Relaxed surfaces of PoPtSb (P213)

Miller indices refer to the conventional cell with roughly a = 6.7 Å. A slab's termination, or an adsorbate's site, needn't be the most stable one. Unless it was free, the lattice is the bulk crystal's, which may come from another functional.

A (100) slab with H added as an adsorbate (1 H, 8 Po, 8 Pt and 8 Sb atoms), relaxed in RPBE with the first 12 atoms held:
25
Lattice="6.81 0 0 0 6.81 0 0 0 26.2883" pbc="T T F"
Sb 2.462 1.136 5.946
Po 1.019 4.491 5.917
Pt 3.457 3.43 6.911
Pt 0.196 0.204 7.049
Sb 5.999 2.661 7.518
Po 4.297 6.071 7.519
Po 2.473 2.321 9.343
Sb 0.89 5.789 9.383
Pt 6.72 3.346 10.107
Pt 3.328 6.556 10.325
Sb 4.238 4.088 11.015
Po 5.936 0.725 11.086
Sb 2.544 0.736 12.745
Po 0.875 4.16 12.698
Pt 3.47 3.187 13.498
Pt 0.097 6.782 13.703
Sb 5.923 2.416 14.405
Po 4.304 5.821 14.443
Po 2.532 2.621 16.236
Sb 0.806 5.993 16.257
Pt 6.632 3.537 16.767
Pt 3.352 6.716 16.967
Po 5.868 1.007 17.894
Sb 4.353 4.38 17.913
H 2.798 0.225 18.424

A (100) slab with CO added as an adsorbate (1 C, 1 O, 8 Po, 8 Pt and 8 Sb atoms), relaxed in RPBE with the first 12 atoms held:
26
Lattice="6.81 0 0 0 6.81 0 0 0 26.2883" pbc="T T F"
Sb 2.462 1.136 5.946
Po 1.019 4.491 5.917
Pt 3.457 3.43 6.911
Pt 0.196 0.204 7.049
Sb 5.999 2.661 7.518
Po 4.297 6.071 7.519
Po 2.473 2.321 9.343
Sb 0.89 5.789 9.383
Pt 6.72 3.346 10.107
Pt 3.328 6.556 10.325
Sb 4.238 4.088 11.015
Po 5.936 0.725 11.086
Po 0.874 4.142 12.692
Sb 2.555 0.702 12.757
Pt 3.476 3.163 13.487
Pt 0.088 6.763 13.686
Sb 5.932 2.391 14.378
Po 4.285 5.782 14.553
Po 2.593 2.555 16.215
Sb 0.797 5.924 16.186
Pt 6.742 3.451 16.734
Pt 3.363 6.619 17.128
Po 6.015 0.977 17.946
Sb 4.498 4.177 17.93
C 2.79 0.033 18.93
O 2.498 0.145 20.044

A (100) slab (8 Po, 8 Pt and 8 Sb atoms), relaxed in RPBE with the first 12 atoms held:
24
Lattice="6.81 0 0 0 6.81 0 0 0 26.2883" pbc="T T F"
Sb 2.462 1.136 5.946
Po 1.019 4.491 5.917
Pt 3.457 3.43 6.911
Pt 0.196 0.204 7.049
Sb 5.999 2.661 7.518
Po 4.297 6.071 7.519
Po 2.473 2.321 9.343
Sb 0.89 5.789 9.383
Pt 6.72 3.346 10.107
Pt 3.328 6.556 10.325
Sb 4.238 4.088 11.015
Po 5.936 0.725 11.086
Po 0.879 4.125 12.702
Sb 2.578 0.681 12.776
Pt 3.489 3.151 13.466
Pt 0.097 6.743 13.677
Sb 5.927 2.378 14.406
Po 4.34 5.729 14.448
Po 2.522 2.662 16.268
Sb 0.817 6.061 16.269
Pt 6.622 3.604 16.74
Pt 3.363 0.019 16.88
Sb 4.355 4.534 17.842
Po 5.804 1.075 17.877
